Relaxed structures from a DFT study of B on C's site next to F on C's site in SiC (P63mc)

They can include metastable forms and reference structures, such as a clean host or a free molecule. Learned potentials proposed many of the starting structures, and made any amorphous part.

A periodic cell (BC78FSi80), relaxed in r2SCAN:
160
Lattice="-6.1558 10.6621 0 7.6947 -2.6655 -10.0771 -12.3115 -5.3311 0" pbc="T T T"
Si 0.004 -5.329 -10.071
Si -7.698 -2.656 -10.073
Si 1.552 -2.669 -10.073
Si -6.169 -0.007 -10.073
Si -3.051 -0.008 -10.055
Si -7.702 2.671 -10.075
Si -1.528 2.662 -10.059
Si -1.51 -2.673 -10.039
Si 0.029 -0.01 -10.045
C -6.17 -5.315 -8.206
C -3.066 -5.323 -8.199
C -7.704 -2.656 -8.185
C -4.618 -2.661 -8.182
C -1.527 -2.67 -8.159
C 1.538 -2.666 -8.185
C 4.597 -2.657 -8.219
C -9.236 0.011 -8.191
C -6.153 0.011 -8.187
C -3.083 0.009 -8.172
C 0.008 -0.003 -8.166
C 3.075 0.005 -8.19
C -10.78 2.677 -8.202
C -7.698 2.669 -8.181
C -4.617 2.661 -8.191
C -1.54 2.668 -8.178
C 1.535 2.667 -8.193
C -6.154 5.33 -8.182
C -3.08 5.33 -8.194
C -0.004 5.322 -8.215
Si -4.623 -6.18 -7.616
Si -3.079 -3.553 -7.551
Si -6.163 -3.539 -7.565
Si -7.698 -0.879 -7.557
Si -4.617 -0.888 -7.551
Si 4.61 -0.882 -7.573
Si -9.238 1.782 -7.572
Si -6.157 1.78 -7.551
Si 3.072 1.783 -7.556
Si -7.696 4.446 -7.553
Si -4.616 4.442 -7.556
Si -1.543 4.443 -7.557
Si 1.539 4.443 -7.567
Si -3.086 7.106 -7.566
Si -0.036 7.102 -7.63
Si 0.005 -3.558 -7.543
Si -1.538 -0.889 -7.545
Si 1.542 -0.89 -7.548
Si -3.076 1.781 -7.545
Si 0 1.781 -7.548
C -12.369 1.789 -5.768
C -7.711 -6.208 -5.675
C -3.085 -3.571 -5.651
C -9.241 -3.544 -5.663
C -6.168 -3.535 -5.669
C -10.764 -0.883 -5.689
C -7.699 -0.868 -5.663
C -4.615 -0.891 -5.658
C -1.542 -0.893 -5.655
C 1.534 -0.887 -5.656
C -6.162 1.778 -5.657
C -3.076 1.781 -5.655
C -0.001 1.784 -5.656
C -7.7 4.437 -5.657
C -4.618 4.442 -5.662
C -10.793 4.49 -5.733
C -1.542 4.453 -5.675
C -6.161 7.102 -5.654
C -3.098 7.109 -5.672
C -9.273 1.803 -5.63
Si -10.86 2.707 -5.355
Si -6.185 -5.302 -5.066
Si -12.301 0.024 -5.057
Si -1.577 8.007 -5.065
Si -4.618 -2.67 -5.037
Si -1.547 -2.676 -5.035
Si -10.776 -2.649 -5.033
Si -7.706 -2.649 -5.041
Si -9.247 0.001 -5.02
Si -6.149 -0.001 -5.034
Si -3.075 0.002 -5.034
Si -0.005 0.005 -5.035
Si 3.064 0.013 -5.038
Si -7.692 2.671 -5.018
Si -4.613 2.668 -5.032
Si -1.534 2.684 -5.03
Si -9.243 5.307 -5.034
Si -6.156 5.326 -5.033
Si -3.074 5.334 -5.033
Si -4.63 7.997 -5.037
F -11.387 3.024 -3.687
C -7.692 -2.653 -3.152
C -13.947 2.708 -3.163
C -12.355 5.377 -3.159
C -4.652 7.997 -3.15
C -9.256 -5.314 -3.149
C -10.758 -2.665 -3.146
C -4.61 -2.694 -3.149
C -9.145 -0.015 -3.14
C -6.107 -0.02 -3.149
C -3.063 -0.006 -3.149
C -0.008 -0.002 -3.149
B -12.22 0.141 -3.134
C -7.626 2.631 -3.139
C -4.591 2.665 -3.147
C -1.522 2.683 -3.145
C -9.281 5.212 -3.14
C -6.166 5.317 -3.147
C -3.097 5.347 -3.147
C -7.717 7.962 -3.149
Si -10.784 -4.428 -2.523
Si -7.73 -4.405 -2.517
Si -9.224 -1.773 -2.513
Si -6.14 -1.791 -2.518
Si -3.08 -1.789 -2.524
Si -12.276 -1.724 -2.515
Si -13.861 0.923 -2.505
Si -7.627 0.859 -2.512
Si -4.591 0.888 -2.522
Si -1.533 0.904 -2.525
Si -6.125 3.545 -2.512
Si -15.456 3.577 -2.519
Si -3.059 3.57 -2.523
Si -12.554 3.679 -2.508
Si -10.775 6.188 -2.513
Si -7.723 6.165 -2.521
Si -4.631 6.218 -2.518
Si -6.182 8.876 -2.523
Si -10.577 0.947 -2.406
Si -9.178 3.38 -2.414
C -12.297 3.542 -0.667
C -10.772 -4.437 -0.627
C -12.303 -1.778 -0.607
C -9.222 -1.775 -0.618
C -6.15 -1.783 -0.623
C -13.862 0.903 -0.598
C -7.674 0.884 -0.612
C -4.613 0.893 -0.631
C -1.539 0.895 -0.63
C -9.197 3.55 -0.552
C -15.397 3.563 -0.624
C -6.144 3.552 -0.619
C -3.074 3.566 -0.627
C -13.851 6.22 -0.62
C -10.766 6.208 -0.621
C -7.698 6.208 -0.632
C -4.623 6.225 -0.622
C -9.235 8.882 -0.632
C -6.163 8.887 -0.63
C -10.726 0.883 -0.534
Si -10.768 -2.656 -0.006
Si -12.305 0.003 -0.004
Si -3.082 0.004 -0.021
Si -0.001 0.006 -0.019
Si -4.607 2.669 -0.002
Si -1.536 2.678 -0.015
Si -12.305 5.336 -0.001
Si -6.156 5.328 -0.002
Si -10.769 7.992 -0.003
Si -7.699 7.987 -0.018
Si -4.624 8.001 -0.004
